Relaxed structures from a DFT study of C on P's site at the coherent twin boundary on (111) in InP (F-43m); a rotation twin

They can include metastable forms, forms that only their symmetry keeps from distorting, and reference structures, such as a clean host or a free molecule. Many lattices were held, and may come from another functional. Learned potentials proposed many of the starting structures, and made any amorphous part.

A periodic cell with the fault and a point defect at one site (1 C, 120 In and 119 P atoms, charge -1), relaxed in r2SCAN:
240
Lattice="12.6145 -7.283 0 0 14.566 0 0 0 34.3467" pbc="T T T"
In 6.31 -3.641 0.009
In 10.519 -3.645 0.025
In 0.003 0.001 0.019
In 4.204 0.001 0.019
In 8.411 0 0.01
In 2.103 3.64 0.019
In 6.3 3.637 0.026
In 10.511 3.642 0.01
In 0.002 7.285 0.009
In 4.206 7.285 0.01
In 8.41 7.282 0.01
In 2.103 10.932 0.025
P 10.531 -3.653 2.599
P 6.312 -3.643 2.579
P 0.003 0.001 2.59
P 4.202 0.001 2.59
P 8.413 -0.003 2.58
P 2.103 3.638 2.589
P 6.29 3.631 2.6
P 10.509 3.64 2.58
P 0.002 7.286 2.579
P 4.204 7.287 2.58
P 8.407 7.28 2.58
P 2.103 10.945 2.599
In 8.415 -4.857 3.446
In 6.308 -1.214 3.445
In 10.517 -1.218 3.446
In 8.406 2.425 3.447
In 2.103 6.069 3.445
In 6.304 6.066 3.447
In 10.513 6.069 3.446
In 0.002 9.715 3.446
In 4.204 9.716 3.446
In 2.103 -1.191 3.495
In 0.021 2.416 3.495
In 4.186 2.416 3.495
P 6.306 -1.213 6.01
P 10.519 -1.216 6.015
P 8.404 2.422 6.015
P 12.613 2.435 6.015
P 2.103 6.067 6.01
P 6.3 6.066 6.015
P 10.513 6.07 6.011
P 4.207 9.717 6.014
P 8.415 9.705 6.015
P 2.102 -1.159 6.064
P 0.048 2.399 6.064
P 4.156 2.399 6.063
In 10.527 -6.066 6.886
In 4.195 -2.417 6.884
In 8.41 -2.428 6.869
In 6.292 1.217 6.885
In 10.512 1.214 6.878
In 0.005 4.841 6.884
In 4.2 4.839 6.885
In 8.41 4.855 6.87
In 2.102 8.497 6.869
In 6.308 8.496 6.878
In 0.01 12.15 6.885
In 2.102 1.213 7.197
P 8.416 -2.432 9.448
C 2.102 1.213 9.441
P 8.4 4.85 9.449
P 2.102 8.505 9.447
P 10.584 -6.059 9.459
P 4.158 -2.37 9.458
P 6.233 1.225 9.458
P 10.512 1.213 9.457
P 0.026 4.785 9.458
P 4.177 4.786 9.458
P 6.306 8.497 9.457
P 0.046 12.196 9.458
In 2.101 -0.903 10.182
In 0.269 2.271 10.182
In 3.933 2.271 10.183
In 8.45 -4.872 10.283
In 6.301 -1.211 10.274
In 10.546 -1.243 10.284
In 8.367 2.41 10.284
In 6.27 6.041 10.284
In 2.101 6.063 10.274
In 10.516 6.071 10.274
In 0.006 9.755 10.283
In 4.197 9.755 10.283
P 2.102 -1.184 12.794
P 0.026 2.412 12.794
P 4.178 2.412 12.794
P 8.414 -4.859 12.863
P 6.299 -1.21 12.861
P 10.517 -1.218 12.863
P 8.403 2.424 12.863
P 2.102 6.06 12.861
P 6.301 6.065 12.863
P 10.519 6.073 12.861
P -0.001 9.716 12.862
P 4.204 9.717 12.863
In 10.546 -3.663 13.674
In 6.311 -3.636 13.708
In 0.019 0.011 13.705
In 4.185 0.011 13.707
In 8.406 -0.008 13.708
In 2.102 3.619 13.706
In 6.271 3.621 13.673
In 10.507 3.647 13.708
In 0.007 7.283 13.708
In 4.197 7.284 13.708
In 8.412 7.276 13.708
In 2.101 10.964 13.674
P 6.309 -3.642 16.292
P 10.521 -3.647 16.268
P 0.001 0 16.29
P 4.204 0 16.292
P 8.41 -0.002 16.293
P 2.102 3.64 16.292
P 6.298 3.635 16.268
P 10.51 3.641 16.293
P 0.001 7.284 16.292
P 4.204 7.284 16.293
P 8.409 7.281 16.293
P 2.102 10.935 16.268
In 10.514 -6.069 17.142
In 4.203 -2.427 17.143
In 8.42 -2.434 17.136
In 2.102 1.213 17.148
In 6.305 1.214 17.143
In 10.512 1.213 17.146
In 8.399 4.849 17.136
In 0 4.853 17.142
In 4.205 4.853 17.143
In 2.102 8.508 17.136
In 6.307 8.497 17.146
In 0.001 12.139 17.143
P 10.512 -6.068 19.726
P 4.205 -2.429 19.726
P 8.413 -2.43 19.722
P 2.103 1.214 19.731
P 6.308 1.214 19.727
P 10.512 1.214 19.729
P -0.001 4.855 19.726
P 4.206 4.855 19.727
P 8.406 4.853 19.722
P 2.102 8.501 19.722
P 6.308 8.497 19.729
P 0.001 12.138 19.727
In 8.41 -4.856 20.586
In 2.103 -1.215 20.587
In 6.309 -1.215 20.58
In 10.512 -1.215 20.586
In 0 2.428 20.586
In 4.205 2.427 20.586
In 8.41 2.428 20.586
In 2.103 6.071 20.58
In 6.307 6.069 20.586
In 10.51 6.068 20.58
In 0 9.711 20.586
In 4.204 9.71 20.586
P 8.41 -4.855 23.167
P 2.103 -1.214 23.167
P 6.308 -1.214 23.162
P 10.512 -1.214 23.166
P 0 2.428 23.167
P 4.205 2.428 23.167
P 8.41 2.428 23.167
P 2.103 6.07 23.162
P 6.308 6.07 23.166
P 10.511 6.069 23.162
P 0 9.711 23.167
P 4.205 9.711 23.167
In 12.613 -7.284 24.029
In 6.308 -3.641 24.03
In 10.512 -3.641 24.032
In 4.206 -0.001 24.031
In 8.409 0 24.031
In 2.103 3.643 24.031
In 6.308 3.642 24.03
In 10.512 3.642 24.031
In 0.001 7.283 24.03
In 4.204 7.283 24.031
In 8.41 7.283 24.031
In 2.103 10.924 24.032
P 6.308 -3.641 26.616
P 10.513 -3.641 26.616
P -0.001 0 26.615
P 4.206 0 26.616
P 8.41 0 26.617
P 2.103 3.643 26.616
P 6.308 3.642 26.615
P 10.512 3.642 26.616
P 0.001 7.283 26.616
P 4.205 7.283 26.616
P 8.41 7.283 26.617
P 2.103 10.925 26.616
In 8.41 -4.855 27.477
In 2.103 -1.213 27.477
In 6.308 -1.214 27.481
In 10.513 -1.213 27.477
In 0.001 2.427 27.477
In 4.205 2.428 27.477
In 8.41 2.428 27.477
In 2.103 6.07 27.481
In 6.308 6.069 27.477
In 10.512 6.069 27.481
In 0.001 9.711 27.477
In 4.206 9.711 27.477
P 8.412 -4.856 30.053
P 2.103 -1.213 30.053
P 6.31 -1.215 30.057
P 10.514 -1.214 30.053
P 0.001 2.427 30.053
P 4.205 2.428 30.053
P 8.409 2.427 30.053
P 2.103 6.071 30.057
P 6.307 6.068 30.053
P 10.511 6.068 30.057
P 0.001 9.712 30.053
P 4.206 9.712 30.053
In 10.514 -6.069 30.92
In 4.205 -2.427 30.92
In 8.414 -2.429 30.921
In 2.103 1.214 30.919
In 6.307 1.214 30.92
In 10.513 1.214 30.916
In 0.001 4.855 30.92
In 4.205 4.855 30.92
In 8.407 4.854 30.922
In 2.103 8.5 30.921
In 6.308 8.497 30.916
In 0.001 12.14 30.92
P 10.514 -6.07 33.494
P 4.205 -2.426 33.494
P 8.417 -2.431 33.496
P 2.103 1.214 33.493
P 6.306 1.213 33.495
P 10.513 1.214 33.489
P 0.002 4.854 33.494
P 4.204 4.855 33.495
P 8.403 4.851 33.496
P 2.104 8.504 33.496
P 6.308 8.497 33.488
P 0.001 12.14 33.494

A periodic cell with the fault and a point defect at one site (1 C, 120 In and 119 P atoms, charge -1), relaxed in r2SCAN:
240
Lattice="12.6145 -7.283 0 0 14.566 0 0 0 34.3467" pbc="T T T"
In 6.307 -3.637 0.013
In 10.516 -3.642 0.013
In 0.003 0.001 0.016
In 8.409 0.001 0.016
In 10.51 3.64 0.013
In 0.004 7.28 0.013
In 4.206 7.281 0.016
In 8.408 7.281 0.013
In 2.104 10.928 0.013
In 4.206 0.024 0.06
In 2.125 3.63 0.059
In 6.288 3.63 0.058
P 6.307 -3.638 2.582
P 10.514 -3.643 2.582
P 0.01 0.006 2.582
P 8.398 0.006 2.582
P 4.204 0.06 2.629
P 2.154 3.611 2.63
P 6.254 3.611 2.628
P 10.509 3.64 2.582
P 0.002 7.282 2.582
P 4.204 7.27 2.582
P 8.406 7.282 2.582
P 2.101 10.927 2.582
In 8.409 -4.855 3.443
In 2.122 -1.208 3.447
In 6.285 -1.207 3.447
In 10.502 -1.208 3.428
In 0.015 2.443 3.447
In 8.392 2.443 3.446
In 2.097 6.048 3.447
In 6.312 6.047 3.446
In 10.521 6.075 3.428
In -0.001 9.711 3.444
In 4.204 9.7 3.428
In 4.204 2.427 3.766
P 8.408 -4.854 6.016
P 10.503 -1.209 5.999
P 2.123 -1.143 6.013
P 6.281 -1.142 6.013
P 0.071 2.413 6.013
C 4.201 2.428 6.007
P 8.334 2.413 6.013
P 12.612 2.428 6.016
P 2.15 6.013 6.014
P 6.255 6.014 6.013
P 10.516 6.073 6
P 4.202 9.703 6
In 10.551 -6.055 6.846
In 4.202 -2.419 6.827
In 8.375 -2.397 6.847
In 10.468 1.228 6.846
In 2.368 1.369 6.752
In 6.036 1.37 6.751
In 4.203 4.546 6.751
In 0.005 4.851 6.827
In 8.4 4.852 6.827
In 2.11 8.454 6.847
In 6.296 8.455 6.846
In 0.03 12.168 6.846
P 10.518 -6.064 9.433
P 8.399 -2.421 9.433
P 12.608 -2.425 9.42
P 2.132 1.233 9.372
P 6.272 1.234 9.371
P 10.5 1.219 9.433
P 4.202 4.818 9.372
P 8.41 4.858 9.419
P 2.1 8.487 9.433
P 6.304 8.487 9.433
P 0.005 12.144 9.433
P 4.202 12.135 9.419
In 8.407 -4.855 10.273
In 2.11 -1.184 10.252
In 6.293 -1.183 10.25
In 10.509 -1.213 10.275
In 0.029 2.423 10.252
In 4.202 2.428 10.316
In 8.375 2.424 10.251
In 12.611 2.428 10.273
In 2.12 6.045 10.251
In 6.285 6.045 10.252
In 10.509 6.07 10.275
In 4.202 9.711 10.274
P 2.103 -1.207 12.843
P 6.303 -1.206 12.842
P 0.005 2.427 12.843
P 8.401 2.428 12.843
P 2.105 6.064 12.842
P 6.302 6.064 12.843
P 8.408 -4.854 12.856
P 10.51 -1.212 12.858
P 4.203 2.428 12.89
P 12.613 2.428 12.856
P 10.511 6.071 12.858
P 4.203 9.711 12.858
In 6.305 -3.633 13.703
In 10.516 -3.644 13.704
In 0.002 0.003 13.707
In 4.203 -0.004 13.719
In 8.404 0.003 13.707
In 2.096 3.644 13.719
In 6.309 3.644 13.721
In 10.504 3.639 13.704
In 0.005 7.28 13.703
In 4.203 7.279 13.707
In 8.402 7.28 13.704
In 2.101 10.932 13.704
P 6.307 -3.639 16.288
P 10.513 -3.642 16.289
P 0 0.001 16.291
P 4.205 -0.003 16.302
P 8.409 0.001 16.291
P 2.1 3.643 16.302
P 6.31 3.643 16.303
P 10.51 3.641 16.29
P 0.001 7.282 16.288
P 4.205 7.282 16.291
P 8.408 7.282 16.29
P 2.102 10.926 16.289
In 10.511 -6.069 17.148
In 8.41 -2.428 17.148
In 10.513 1.213 17.148
In 2.102 8.498 17.148
In 6.307 8.499 17.148
In -0.001 12.138 17.148
In 12.612 -2.426 17.155
In 2.101 1.213 17.155
In 6.308 1.214 17.155
In 4.204 4.856 17.155
In 8.412 4.857 17.157
In 4.205 12.136 17.156
P 10.513 -6.069 19.73
P 8.411 -2.428 19.73
P 2.103 1.213 19.736
P 6.309 1.213 19.736
P 10.514 1.214 19.73
P 0 4.856 19.736
P 4.206 4.856 19.736
P 8.412 4.856 19.737
P 2.103 8.497 19.73
P 6.308 8.497 19.73
P 0.001 12.138 19.73
P 4.206 12.136 19.736
In 8.411 -4.856 20.592
In 2.103 -1.215 20.594
In 6.309 -1.215 20.594
In 10.511 -1.213 20.595
In 0 2.427 20.594
In 4.206 2.427 20.595
In 8.412 2.427 20.594
In 2.103 6.07 20.595
In 6.308 6.07 20.594
In 10.515 6.07 20.595
In 0.001 9.71 20.593
In 4.206 9.708 20.595
P 8.412 -4.856 23.171
P 2.104 -1.214 23.173
P 6.31 -1.214 23.172
P 10.513 -1.214 23.173
P 0.002 2.427 23.173
P 4.207 2.427 23.173
P 8.412 2.426 23.173
P 2.105 6.069 23.173
P 6.309 6.07 23.173
P 10.515 6.069 23.173
P 0.002 9.71 23.171
P 4.207 9.709 23.172
In 6.309 -3.642 24.039
In 10.514 -3.642 24.04
In 0.002 0 24.043
In 4.207 -0.001 24.039
In 8.412 -0.001 24.043
In 2.104 3.641 24.039
In 6.31 3.641 24.039
In 10.514 3.641 24.04
In 0.002 7.282 24.04
In 4.207 7.283 24.043
In 8.412 7.282 24.039
In 2.104 10.924 24.04
P 6.31 -3.641 26.622
P 10.515 -3.642 26.622
P 0.001 -0.001 26.626
P 4.207 0 26.621
P 8.414 -0.001 26.626
P 2.105 3.641 26.622
P 6.31 3.641 26.621
P 10.514 3.641 26.622
P 0.003 7.282 26.622
P 4.208 7.285 26.626
P 8.412 7.282 26.622
P 2.105 10.925 26.622
In 8.413 -4.856 27.485
In 2.106 -1.214 27.488
In 6.31 -1.214 27.487
In 10.518 -1.216 27.489
In 0.003 2.428 27.488
In 4.208 2.427 27.485
In 8.412 2.428 27.488
In 2.105 6.068 27.488
In 6.31 6.068 27.488
In 10.512 6.067 27.489
In 0.003 9.711 27.485
In 4.208 9.714 27.489
P 8.412 -4.855 30.057
P 2.105 -1.212 30.061
P 6.31 -1.213 30.061
P 10.522 -1.218 30.063
P 0.004 2.427 30.061
P 4.207 2.428 30.058
P 8.411 2.427 30.061
P 2.106 6.068 30.061
P 6.309 6.069 30.061
P 10.508 6.065 30.063
P 0.003 9.711 30.057
P 4.207 9.719 30.063
In 10.515 -6.071 30.923
In 4.207 -2.419 30.94
In 8.414 -2.427 30.923
In 2.107 1.215 30.931
In 6.308 1.215 30.931
In 10.515 1.212 30.923
In 0.01 4.851 30.94
In 4.208 4.853 30.931
In 8.405 4.851 30.939
In 2.106 8.498 30.923
In 6.309 8.498 30.923
In 0.001 12.139 30.923
P 4.205 -2.407 33.514
P 8.413 -2.427 33.494
P 2.106 1.215 33.501
P 6.306 1.215 33.501
P 10.515 1.211 33.494
P 0.019 4.844 33.514
P 8.394 4.846 33.513
P 4.206 4.853 33.501
P 12.613 4.856 33.494
P 2.105 8.499 33.494
P 6.307 8.5 33.494
P 10.512 8.495 33.494

A periodic cell with the fault and a point defect at one site (1 C, 120 In and 119 P atoms, charge -1), relaxed in r2SCAN:
240
Lattice="12.6145 -7.283 0 0 14.566 0 0 0 34.3467" pbc="T T T"
In 6.308 -3.638 0.008
In 10.514 -3.641 0.009
In 0.001 0.001 0.007
In 4.206 0 0.006
In 8.41 0.001 0.007
In 2.102 3.643 0.005
In 6.309 3.643 0.005
In 10.511 3.641 0.009
In 0.003 7.283 0.008
In 4.206 7.283 0.007
In 8.409 7.283 0.009
In 2.103 10.927 0.008
P 6.308 -3.637 2.581
P 10.517 -3.645 2.582
P 0 -0.001 2.58
P 4.205 -0.001 2.578
P 8.411 -0.001 2.581
P 2.102 3.641 2.578
P 6.308 3.641 2.578
P 10.508 3.638 2.582
P 0.005 7.28 2.581
P 4.205 7.283 2.58
P 8.405 7.28 2.582
P 2.103 10.929 2.582
In 8.41 -4.856 3.442
In 10.514 -1.216 3.444
In 4.205 2.427 3.441
In 10.511 6.068 3.444
In 0 9.71 3.442
In 4.205 9.712 3.444
In 2.103 -1.209 3.455
In 6.308 -1.209 3.454
In 0.006 2.424 3.455
In 8.405 2.424 3.455
In 2.108 6.066 3.454
In 6.303 6.065 3.455
P 8.41 -4.857 6.012
P 2.104 -1.203 6.026
P 6.306 -1.202 6.025
P 10.514 -1.216 6.013
P 0.012 2.421 6.026
P 4.204 2.426 6.008
P 8.397 2.421 6.026
P 2.113 6.059 6.025
P 6.296 6.06 6.026
P 10.51 6.067 6.013
P 0 9.709 6.012
P 4.205 9.711 6.013
In 10.515 -6.07 6.882
In 4.205 -2.427 6.888
In 8.408 -2.427 6.881
In 2.122 1.223 6.926
In 6.287 1.224 6.927
In 10.509 1.214 6.881
In 4.205 4.831 6.927
In 0.002 4.853 6.888
In 8.407 4.853 6.889
In 2.103 8.492 6.881
In 6.307 8.493 6.881
In 0.002 12.139 6.881
P 10.515 -6.072 9.457
P 4.205 -2.417 9.46
P 8.408 -2.428 9.456
P 2.153 1.241 9.502
P 6.256 1.242 9.502
P 10.51 1.211 9.456
P 0.011 4.847 9.461
P 4.205 4.795 9.501
P 8.399 4.848 9.461
P 2.104 8.493 9.456
P 6.306 8.493 9.456
P 0.001 12.138 9.456
In 2.096 -1.195 10.321
In 6.314 -1.194 10.321
In 10.521 -1.222 10.307
In 0.015 2.41 10.321
In 8.394 2.41 10.321
In 2.125 6.062 10.321
In 6.285 6.062 10.321
In 10.503 6.061 10.307
In 0 9.708 10.313
In 4.205 9.72 10.307
In 8.409 9.708 10.314
In 4.204 2.425 10.631
P 2.151 -1.16 12.887
P 6.26 -1.158 12.888
P 10.519 -1.219 12.879
P 0.074 2.439 12.887
C 4.205 2.425 12.873
P 8.337 2.439 12.887
P 2.129 5.997 12.888
P 6.283 5.998 12.887
P 10.508 6.064 12.879
P 0 9.708 12.886
P 4.205 9.716 12.878
P 8.409 9.709 12.886
In 4.204 0.308 13.615
In 2.372 3.483 13.614
In 6.038 3.485 13.615
In 10.553 -3.659 13.715
In 6.3 -3.6 13.715
In 0.009 0.003 13.705
In 8.402 0.003 13.705
In 10.472 3.623 13.715
In 0.036 7.252 13.714
In 4.206 7.272 13.705
In 8.376 7.253 13.715
In 2.108 10.966 13.714
P 4.205 0.029 16.227
P 2.129 3.624 16.226
P 6.281 3.624 16.227
P 6.308 -3.636 16.295
P 10.518 -3.647 16.295
P 0.009 0.003 16.293
P 8.402 0.003 16.293
P 10.507 3.636 16.295
P 0.007 7.278 16.294
P 4.205 7.272 16.293
P 8.404 7.278 16.295
P 2.102 10.929 16.295
In 4.205 -2.389 17.106
In 8.415 -2.424 17.141
In 2.122 1.224 17.139
In 6.288 1.223 17.14
In 10.51 1.204 17.141
In 0.035 4.833 17.105
In 4.205 4.831 17.139
In 8.375 4.833 17.105
In 12.61 4.859 17.141
In 2.11 8.496 17.141
In 6.3 8.496 17.141
In 10.515 8.488 17.141
P 4.205 -2.417 19.701
P 8.412 -2.428 19.725
P 2.103 1.214 19.725
P 6.306 1.213 19.725
P 10.513 1.211 19.725
P 0.01 4.849 19.7
P 8.4 4.849 19.7
P 4.205 4.853 19.724
P 12.613 4.854 19.726
P 2.104 8.498 19.725
P 6.306 8.497 19.725
P 10.511 8.494 19.725
In 8.41 -4.856 20.578
In 2.104 -1.214 20.576
In 6.306 -1.214 20.575
In 10.523 -1.221 20.569
In 0.001 2.428 20.575
In 4.205 2.427 20.582
In 8.408 2.428 20.575
In 2.102 6.067 20.575
In 6.307 6.066 20.575
In 10.502 6.062 20.569
In 0 9.71 20.578
In 4.205 9.722 20.569
P 8.41 -4.855 23.161
P 2.103 -1.214 23.159
P 6.307 -1.214 23.158
P 10.515 -1.215 23.154
P 0 2.429 23.159
P 4.205 2.428 23.164
P 8.41 2.429 23.158
P 2.102 6.07 23.158
P 6.308 6.07 23.158
P 10.509 6.068 23.154
P 0 9.711 23.161
P 4.205 9.715 23.154
In 6.307 -3.641 24.022
In 10.512 -3.641 24.022
In 4.205 0 24.023
In 8.411 -0.001 24.016
In 2.102 3.642 24.023
In 6.308 3.642 24.023
In 10.512 3.642 24.022
In 0 7.283 24.022
In 4.205 7.286 24.016
In 8.41 7.283 24.022
In 12.612 7.282 24.017
In 2.102 10.925 24.022
P 6.307 -3.64 26.61
P 10.512 -3.639 26.61
P 0 0.002 26.607
P 4.205 0.002 26.611
P 8.411 0.002 26.605
P 2.102 3.644 26.611
P 6.308 3.644 26.611
P 10.512 3.644 26.61
P 0 7.285 26.61
P 4.205 7.286 26.605
P 8.41 7.285 26.61
P 2.103 10.926 26.61
In 8.41 -4.853 27.47
In 2.102 -1.212 27.469
In 6.309 -1.212 27.469
In 10.512 -1.211 27.469
In 0 2.429 27.469
In 4.205 2.43 27.469
In 8.411 2.429 27.469
In 2.104 6.073 27.469
In 6.307 6.072 27.469
In 10.513 6.072 27.47
In 0 9.713 27.47
In 4.205 9.712 27.469
P 8.41 -4.853 30.048
P 2.102 -1.212 30.047
P 6.309 -1.212 30.047
P 10.512 -1.211 30.047
P 0 2.429 30.047
P 4.206 2.43 30.047
P 8.411 2.429 30.047
P 2.103 6.072 30.047
P 6.307 6.072 30.047
P 10.513 6.072 30.048
P 0.001 9.713 30.048
P 4.205 9.712 30.047
In 10.512 -6.067 30.913
In 4.206 -2.426 30.909
In 8.411 -2.426 30.912
In 2.103 1.216 30.911
In 6.308 1.216 30.911
In 10.513 1.216 30.913
In 0.001 4.857 30.909
In 4.206 4.857 30.911
In 8.41 4.857 30.909
In 2.103 8.499 30.913
In 6.308 8.499 30.913
In 0 12.14 30.913
P 10.512 -6.069 33.489
P 4.205 -2.427 33.485
P 8.412 -2.427 33.489
P 2.103 1.215 33.487
P 6.308 1.215 33.487
P 10.514 1.214 33.489
P 0 4.856 33.485
P 4.206 4.856 33.487
P 8.411 4.856 33.486
P 2.104 8.499 33.489
P 6.308 8.499 33.489
P -0.001 12.139 33.489

A periodic cell with the fault and a point defect at one site (1 C, 120 In and 119 P atoms, charge -1), relaxed in r2SCAN:
240
Lattice="12.6145 -7.283 0 0 14.566 0 0 0 34.3467" pbc="T T T"
In 10.506 -3.661 0.015
In 6.297 -3.634 -0.001
In 4.189 0.018 0.014
In 8.409 0.002 0.01
In 2.108 3.622 0.014
In 6.316 3.649 -0.001
In 10.533 3.648 0.015
In 0 7.274 -0.001
In 4.204 7.285 0.01
In 8.424 7.301 0.015
In 2.081 10.932 0.015
In -0.001 0.002 0.327
P 10.56 -3.698 2.581
P 6.3 -3.638 2.572
C -0.001 0 2.567
P 4.131 -0.014 2.581
P 8.409 0 2.583
P 2.054 3.585 2.581
P 6.314 3.645 2.572
P 10.536 3.712 2.582
P 0 7.275 2.572
P 4.204 7.283 2.583
P 8.482 7.269 2.581
P 2.077 10.995 2.582
In 1.833 -1.058 3.308
In 0 2.116 3.308
In 10.781 6.225 3.309
In 8.417 -4.86 3.397
In 10.519 -1.258 3.409
In 6.265 -1.198 3.409
In 4.197 2.423 3.397
In 8.444 2.456 3.41
In 2.095 6.025 3.41
In 6.348 6.085 3.409
In 0 9.72 3.397
In 4.17 9.739 3.409
P 2.076 -1.2 5.92
P 0 2.395 5.92
P 10.539 6.083 5.921
P 8.418 -4.862 5.983
P 6.301 -1.212 5.988
P 10.512 -1.222 5.988
P 4.197 2.421 5.983
P 8.416 2.429 5.988
P 2.103 6.061 5.988
P 6.314 6.071 5.988
P 0 9.719 5.983
P 4.199 9.712 5.988
In 10.532 -6.082 6.837
In 4.17 -2.409 6.804
In 8.404 -2.436 6.836
In 2.084 1.201 6.836
In 6.304 1.221 6.836
In 10.522 1.211 6.837
In 0 4.814 6.804
In 4.211 4.847 6.836
In 8.445 4.874 6.804
In 2.094 8.494 6.837
In 6.311 8.504 6.837
In 0 12.159 6.837
P 8.407 -2.43 9.427
P 2.103 1.211 9.428
P 6.31 1.215 9.427
P 10.515 1.208 9.427
P 0.001 4.842 9.404
P 4.209 4.853 9.427
P 8.42 4.859 9.405
P 2.102 8.491 9.427
P 6.306 8.498 9.427
P 10.513 8.494 9.429
P 0.001 12.136 9.429
P 4.196 12.142 9.404
In 6.3 -1.217 10.27
In 10.518 -1.223 10.271
In 0.001 2.423 10.282
In 4.205 2.425 10.279
In 8.414 2.433 10.271
In 2.098 6.06 10.27
In 6.316 6.066 10.27
In 10.515 6.068 10.282
In 0.001 9.708 10.279
In 4.202 9.716 10.271
In 8.411 9.708 10.279
In 2.102 13.351 10.282
P 6.306 -1.217 12.855
P 10.516 -1.218 12.855
P 0.001 2.425 12.864
P 4.207 2.426 12.862
P 8.411 2.428 12.855
P 2.102 6.065 12.855
P 6.311 6.066 12.855
P 10.513 6.067 12.864
P 0.001 9.707 12.862
P 4.206 9.711 12.855
P 8.41 9.709 12.862
P 2.103 13.35 12.864
In 10.513 -3.644 13.719
In 4.207 -0.002 13.719
In 8.411 -0.002 13.709
In 2.104 3.639 13.719
In 6.31 3.64 13.719
In 10.513 3.638 13.72
In 0.001 7.279 13.719
In 4.206 7.281 13.709
In 8.41 7.281 13.719
In 2.104 10.921 13.72
In 6.307 10.923 13.719
In 0.001 14.564 13.722
P 6.308 -3.643 16.3
P 10.513 -3.643 16.301
P 0.001 -0.001 16.303
P 4.206 -0.001 16.301
P 8.411 -0.001 16.293
P 2.104 3.64 16.301
P 6.309 3.64 16.3
P 10.513 3.639 16.301
P 0.001 7.281 16.3
P 4.206 7.282 16.293
P 8.41 7.281 16.301
P 2.104 10.922 16.301
In 10.512 -6.07 17.162
In 4.206 -2.429 17.162
In 8.41 -2.428 17.16
In 2.104 1.213 17.162
In 6.31 1.212 17.16
In 10.512 1.211 17.16
In 0.001 4.853 17.161
In 4.206 4.855 17.16
In 8.411 4.854 17.162
In 2.105 8.494 17.16
In 6.307 8.495 17.16
In 0.001 12.136 17.162
P 10.513 -6.069 19.74
P 4.206 -2.427 19.74
P 8.411 -2.427 19.739
P 2.104 1.214 19.74
P 6.309 1.214 19.739
P 10.513 1.213 19.739
P 0.001 4.856 19.74
P 4.206 4.857 19.739
P 8.411 4.856 19.74
P 2.104 8.496 19.739
P 6.307 8.497 19.739
P 0.001 12.138 19.74
In 8.41 -4.855 20.602
In 2.104 -1.214 20.603
In 6.308 -1.213 20.604
In 10.513 -1.214 20.604
In 0.001 2.428 20.603
In 4.206 2.428 20.602
In 8.411 2.428 20.604
In 2.103 6.069 20.604
In 6.308 6.069 20.604
In 10.513 6.069 20.603
In 0.001 9.71 20.602
In 4.206 9.711 20.604
P 8.411 -4.854 23.177
P 2.103 -1.212 23.178
P 6.307 -1.213 23.18
P 10.513 -1.212 23.18
P 0 2.43 23.179
P 4.205 2.429 23.177
P 8.41 2.43 23.18
P 2.102 6.071 23.18
P 6.308 6.07 23.18
P 10.512 6.071 23.178
P 0 9.713 23.177
P 4.206 9.713 23.18
In 10.512 -3.641 24.05
In 0 0.002 24.047
In 4.205 0.002 24.05
In 8.41 0.002 24.047
In 2.103 3.642 24.05
In 10.513 3.643 24.05
In 4.205 7.285 24.047
In 8.411 7.285 24.05
In 2.102 10.926 24.05
In 6.31 -3.641 24.051
In 6.305 3.642 24.051
In 0 7.287 24.051
P 6.314 -3.642 26.632
P 10.513 -3.639 26.63
P 0 0.003 26.626
P 4.204 0.003 26.629
P 8.41 0.003 26.626
P 2.101 3.644 26.63
P 6.3 3.641 26.632
P 10.512 3.646 26.629
P 0 7.294 26.632
P 4.205 7.286 26.626
P 8.411 7.286 26.629
P 2.102 10.929 26.629
In 8.417 -4.856 27.507
In 2.101 -1.21 27.498
In 6.308 -1.212 27.491
In 10.514 -1.21 27.491
In 0 2.428 27.498
In 4.198 2.427 27.507
In 8.408 2.431 27.491
In 2.101 6.073 27.491
In 6.307 6.071 27.491
In 10.514 6.073 27.498
In 0 9.722 27.507
In 4.206 9.714 27.491
P 8.427 -4.863 30.08
P 2.099 -1.209 30.068
P 6.308 -1.213 30.061
P 10.514 -1.209 30.061
P 0 2.427 30.068
P 4.187 2.42 30.08
P 8.407 2.431 30.061
P 2.1 6.074 30.061
P 6.306 6.07 30.061
P 10.514 6.073 30.068
P 0 9.734 30.08
P 4.207 9.714 30.061
In 4.203 -2.423 30.931
In 8.412 -2.427 30.927
In 6.304 1.216 30.927
In 10.513 1.22 30.927
In 0 4.856 30.931
In 4.202 4.856 30.927
In 8.411 4.86 30.931
In 2.101 8.503 30.927
In 6.31 8.499 30.927
In 10.532 -6.078 30.972
In 2.082 1.205 30.972
In 0 12.165 30.972
P 10.562 -6.097 33.542
P 4.193 -2.42 33.498
P 8.411 -2.427 33.496
P 2.051 1.186 33.542
P 6.305 1.215 33.496
P 10.512 1.218 33.496
P -0.001 4.844 33.498
P 4.203 4.856 33.496
P 8.42 4.863 33.498
P 2.102 8.501 33.496
P 6.309 8.498 33.496
P -0.001 12.199 33.542
